Relaxed structures from a DFT study of CH3Cl adsorbed on Ru(0001)

They can include metastable forms and reference structures, such as a clean host or a free molecule. Learned potentials proposed many of the starting structures, and made any amorphous part.

A slab (CClH3Ru64), relaxed in rev-vdW-DF2 with the first 32 atoms held:
69
Lattice="10.8425 0 0 -5.4212 9.3898 0 0 0 25" pbc="T T F"
Ru 0 1.565 6
Ru 2.711 1.565 6
Ru 5.421 1.565 6
Ru 8.132 1.565 6
Ru -1.355 3.912 6
Ru 1.355 3.912 6
Ru 4.066 3.912 6
Ru 6.777 3.912 6
Ru -2.711 6.26 6
Ru 0 6.26 6
Ru 2.711 6.26 6
Ru 5.421 6.26 6
Ru -4.066 8.607 6
Ru -1.355 8.607 6
Ru 1.355 8.607 6
Ru 4.066 8.607 6
Ru 1.355 0.783 8.138
Ru 4.066 0.783 8.138
Ru 6.777 0.783 8.138
Ru 9.487 0.783 8.138
Ru 0 3.13 8.138
Ru 2.711 3.13 8.138
Ru 5.421 3.13 8.138
Ru 8.132 3.13 8.138
Ru -1.355 5.477 8.138
Ru 1.355 5.477 8.138
Ru 4.066 5.477 8.138
Ru 6.777 5.477 8.138
Ru -2.711 7.825 8.138
Ru 0 7.825 8.138
Ru 2.711 7.825 8.138
Ru 5.421 7.825 8.138
Ru 0.008 1.56 10.271
Ru 2.718 1.561 10.261
Ru 5.428 1.56 10.271
Ru 8.139 1.561 10.264
Ru -1.349 3.912 10.272
Ru 1.364 3.91 10.268
Ru 4.071 3.91 10.267
Ru 6.784 3.911 10.273
Ru -2.704 6.253 10.268
Ru 0.005 6.257 10.264
Ru 2.718 6.254 10.269
Ru 5.43 6.257 10.263
Ru -4.059 8.605 10.274
Ru -1.349 8.605 10.273
Ru 1.36 8.602 10.272
Ru 4.075 8.602 10.273
Ru 1.346 0.803 12.325
Ru 4.084 0.803 12.326
Ru 6.777 0.779 12.332
Ru 9.494 0.78 12.332
Ru 0.006 3.13 12.333
Ru 2.713 3.123 12.334
Ru 5.421 3.13 12.332
Ru 8.135 3.131 12.333
Ru -1.342 5.452 12.327
Ru 1.354 5.478 12.333
Ru 4.074 5.479 12.334
Ru 6.769 5.45 12.328
Ru 0.029 7.828 12.327
Ru 2.713 7.818 12.334
Ru 5.4 7.827 12.327
Ru -2.708 7.834 12.383
Cl -2.704 7.605 14.855
H 3.76 0.31 15.325
H 1.954 0.414 15.383
C -2.585 9.225 15.678
H -2.56 9.021 16.753

A slab (CClH3Ru64), relaxed in rev-vdW-DF2 with the first 32 atoms held:
69
Lattice="10.8425 0 0 -5.4212 9.3898 0 0 0 25" pbc="T T F"
Ru 0 1.565 6
Ru 2.711 1.565 6
Ru 5.421 1.565 6
Ru 8.132 1.565 6
Ru -1.355 3.912 6
Ru 1.355 3.912 6
Ru 4.066 3.912 6
Ru 6.777 3.912 6
Ru -2.711 6.26 6
Ru 0 6.26 6
Ru 2.711 6.26 6
Ru 5.421 6.26 6
Ru -4.066 8.607 6
Ru -1.355 8.607 6
Ru 1.355 8.607 6
Ru 4.066 8.607 6
Ru 1.355 0.783 8.138
Ru 4.066 0.783 8.138
Ru 6.777 0.783 8.138
Ru 9.487 0.783 8.138
Ru 0 3.13 8.138
Ru 2.711 3.13 8.138
Ru 5.421 3.13 8.138
Ru 8.132 3.13 8.138
Ru -1.355 5.477 8.138
Ru 1.355 5.477 8.138
Ru 4.066 5.477 8.138
Ru 6.777 5.477 8.138
Ru -2.711 7.825 8.138
Ru 0 7.825 8.138
Ru 2.711 7.825 8.138
Ru 5.421 7.825 8.138
Ru 0.006 1.564 10.271
Ru 2.719 1.562 10.269
Ru 5.426 1.562 10.267
Ru 8.139 1.562 10.271
Ru -1.35 3.908 10.276
Ru 1.361 3.909 10.265
Ru 4.072 3.907 10.268
Ru 6.785 3.907 10.263
Ru -2.706 6.257 10.27
Ru 0.01 6.256 10.27
Ru 2.715 6.255 10.271
Ru 5.429 6.255 10.27
Ru -4.057 8.602 10.273
Ru -1.348 8.601 10.263
Ru 1.36 8.602 10.273
Ru 4.073 8.603 10.265
Ru 1.362 0.781 12.333
Ru 4.068 0.774 12.333
Ru 6.777 0.784 12.333
Ru 9.49 0.783 12.332
Ru 0.013 3.106 12.328
Ru 2.71 3.13 12.334
Ru 5.429 3.131 12.334
Ru 8.122 3.103 12.328
Ru 1.385 5.477 12.327
Ru 4.068 5.473 12.332
Ru 6.757 5.475 12.324
Ru -2.722 7.845 12.324
Ru 0.019 7.843 12.329
Ru 2.712 7.822 12.332
Ru 5.428 7.821 12.332
Ru -1.356 5.47 12.383
Cl -1.147 5.54 14.859
H -3.379 6.24 15.326
H 7.643 4.44 15.383
C -2.768 5.402 15.68
H -2.571 5.456 16.756

A slab (CClH3Ru64), relaxed in rev-vdW-DF2 with the first 32 atoms held:
69
Lattice="10.8425 0 0 -5.4212 9.3898 0 0 0 25" pbc="T T F"
Ru 0 1.565 6
Ru 2.711 1.565 6
Ru 5.421 1.565 6
Ru 8.132 1.565 6
Ru -1.355 3.912 6
Ru 1.355 3.912 6
Ru 4.066 3.912 6
Ru 6.777 3.912 6
Ru -2.711 6.26 6
Ru 0 6.26 6
Ru 2.711 6.26 6
Ru 5.421 6.26 6
Ru -4.066 8.607 6
Ru -1.355 8.607 6
Ru 1.355 8.607 6
Ru 4.066 8.607 6
Ru 1.355 0.783 8.138
Ru 4.066 0.783 8.138
Ru 6.777 0.783 8.138
Ru 9.487 0.783 8.138
Ru 0 3.13 8.138
Ru 2.711 3.13 8.138
Ru 5.421 3.13 8.138
Ru 8.132 3.13 8.138
Ru -1.355 5.477 8.138
Ru 1.355 5.477 8.138
Ru 4.066 5.477 8.138
Ru 6.777 5.477 8.138
Ru -2.711 7.825 8.138
Ru 0 7.825 8.138
Ru 2.711 7.825 8.138
Ru 5.421 7.825 8.138
Ru 0.005 1.56 10.27
Ru 2.72 1.559 10.274
Ru 5.425 1.563 10.268
Ru 8.14 1.561 10.273
Ru -1.35 3.907 10.273
Ru 1.363 3.908 10.264
Ru 4.075 3.907 10.274
Ru 6.784 3.907 10.262
Ru -2.705 6.257 10.267
Ru 0.007 6.258 10.273
Ru 2.717 6.258 10.27
Ru 5.43 6.256 10.269
Ru -4.058 8.602 10.269
Ru -1.347 8.604 10.263
Ru 1.363 8.603 10.273
Ru 4.073 8.603 10.262
Ru 1.358 0.777 12.333
Ru 4.044 0.783 12.327
Ru 9.515 0.782 12.325
Ru 0.001 3.126 12.332
Ru 2.717 3.126 12.333
Ru 5.409 3.149 12.327
Ru 8.153 3.149 12.328
Ru -1.356 5.478 12.333
Ru 1.359 5.479 12.332
Ru 4.072 5.478 12.333
Ru 6.779 5.47 12.333
Ru -2.703 7.826 12.333
Ru -0.006 7.797 12.328
Ru 2.725 7.801 12.325
Ru 5.421 7.825 12.334
Ru 6.789 0.775 12.382
Cl 6.597 0.89 14.857
H 8.919 0.624 15.341
H 2.606 8.438 15.359
C 8.017 0.098 15.675
H 7.849 0.205 16.752

A slab (CClH3Ru64), relaxed in rev-vdW-DF2 with the first 32 atoms held:
69
Lattice="10.8425 0 0 -5.4212 9.3898 0 0 0 25" pbc="T T F"
Ru 0 1.565 6
Ru 2.711 1.565 6
Ru 5.421 1.565 6
Ru 8.132 1.565 6
Ru -1.355 3.912 6
Ru 1.355 3.912 6
Ru 4.066 3.912 6
Ru 6.777 3.912 6
Ru -2.711 6.26 6
Ru 0 6.26 6
Ru 2.711 6.26 6
Ru 5.421 6.26 6
Ru -4.066 8.607 6
Ru -1.355 8.607 6
Ru 1.355 8.607 6
Ru 4.066 8.607 6
Ru 1.355 0.783 8.138
Ru 4.066 0.783 8.138
Ru 6.777 0.783 8.138
Ru 9.487 0.783 8.138
Ru 0 3.13 8.138
Ru 2.711 3.13 8.138
Ru 5.421 3.13 8.138
Ru 8.132 3.13 8.138
Ru -1.355 5.477 8.138
Ru 1.355 5.477 8.138
Ru 4.066 5.477 8.138
Ru 6.777 5.477 8.138
Ru -2.711 7.825 8.138
Ru 0 7.825 8.138
Ru 2.711 7.825 8.138
Ru 5.421 7.825 8.138
Ru 0.008 1.561 10.265
Ru 2.72 1.56 10.273
Ru 5.428 1.558 10.264
Ru 8.137 1.56 10.27
Ru -1.348 3.91 10.271
Ru 1.362 3.911 10.271
Ru 4.074 3.909 10.269
Ru 6.781 3.909 10.267
Ru -2.702 6.256 10.265
Ru 0.006 6.255 10.273
Ru 2.715 6.256 10.264
Ru 5.428 6.254 10.268
Ru -4.057 8.602 10.271
Ru -1.351 8.604 10.274
Ru 1.364 8.605 10.267
Ru 4.07 8.602 10.269
Ru 1.36 0.779 12.331
Ru 4.058 0.802 12.328
Ru 6.792 0.802 12.325
Ru 9.487 0.778 12.332
Ru 0.003 3.129 12.331
Ru 2.717 3.131 12.334
Ru 5.424 3.121 12.334
Ru 8.131 3.127 12.332
Ru -1.365 5.452 12.329
Ru 1.371 5.454 12.328
Ru 4.064 5.478 12.334
Ru 6.783 5.478 12.335
Ru -2.734 7.821 12.327
Ru 2.736 7.822 12.324
Ru 5.422 7.821 12.332
Ru 0.002 7.822 12.384
Cl -0.173 7.727 14.861
H 2.162 7.919 15.315
H 6.743 0.131 15.358
C 1.281 8.47 15.666
H 1.125 8.359 16.744

A slab (CClH3Ru64), relaxed in rev-vdW-DF2 with the first 32 atoms held:
69
Lattice="10.8425 0 0 -5.4212 9.3898 0 0 0 25" pbc="T T F"
Ru 0 1.565 6
Ru 2.711 1.565 6
Ru 5.421 1.565 6
Ru 8.132 1.565 6
Ru -1.355 3.912 6
Ru 1.355 3.912 6
Ru 4.066 3.912 6
Ru 6.777 3.912 6
Ru -2.711 6.26 6
Ru 0 6.26 6
Ru 2.711 6.26 6
Ru 5.421 6.26 6
Ru -4.066 8.607 6
Ru -1.355 8.607 6
Ru 1.355 8.607 6
Ru 4.066 8.607 6
Ru 1.355 0.783 8.138
Ru 4.066 0.783 8.138
Ru 6.777 0.783 8.138
Ru 9.487 0.783 8.138
Ru 0 3.13 8.138
Ru 2.711 3.13 8.138
Ru 5.421 3.13 8.138
Ru 8.132 3.13 8.138
Ru -1.355 5.477 8.138
Ru 1.355 5.477 8.138
Ru 4.066 5.477 8.138
Ru 6.777 5.477 8.138
Ru -2.711 7.825 8.138
Ru 0 7.825 8.138
Ru 2.711 7.825 8.138
Ru 5.421 7.825 8.138
Ru 0.008 1.561 10.264
Ru 2.72 1.56 10.274
Ru 5.429 1.559 10.263
Ru 8.137 1.56 10.273
Ru -1.348 3.911 10.273
Ru 1.362 3.911 10.27
Ru 4.075 3.909 10.269
Ru 6.782 3.909 10.267
Ru -2.702 6.256 10.262
Ru 0.008 6.255 10.273
Ru 2.718 6.256 10.262
Ru 5.429 6.254 10.269
Ru -4.056 8.602 10.274
Ru -1.351 8.605 10.268
Ru 1.363 8.603 10.273
Ru 4.071 8.603 10.27
Ru 1.362 0.779 12.333
Ru 4.054 0.802 12.327
Ru 6.798 0.801 12.328
Ru 9.488 0.778 12.332
Ru 0.004 3.132 12.332
Ru 2.717 3.131 12.333
Ru 5.424 3.123 12.333
Ru 8.131 3.131 12.333
Ru -1.361 5.45 12.328
Ru 1.37 5.454 12.325
Ru 4.065 5.478 12.334
Ru 6.785 5.479 12.333
Ru -2.733 7.826 12.327
Ru 2.739 7.824 12.325
Ru 5.424 7.819 12.333
Ru 0.012 7.818 12.382
Cl -0.183 7.934 14.855
H 1.208 6.058 15.344
H 2.128 7.616 15.359
C 1.213 7.102 15.676
H 1.036 7.196 16.752
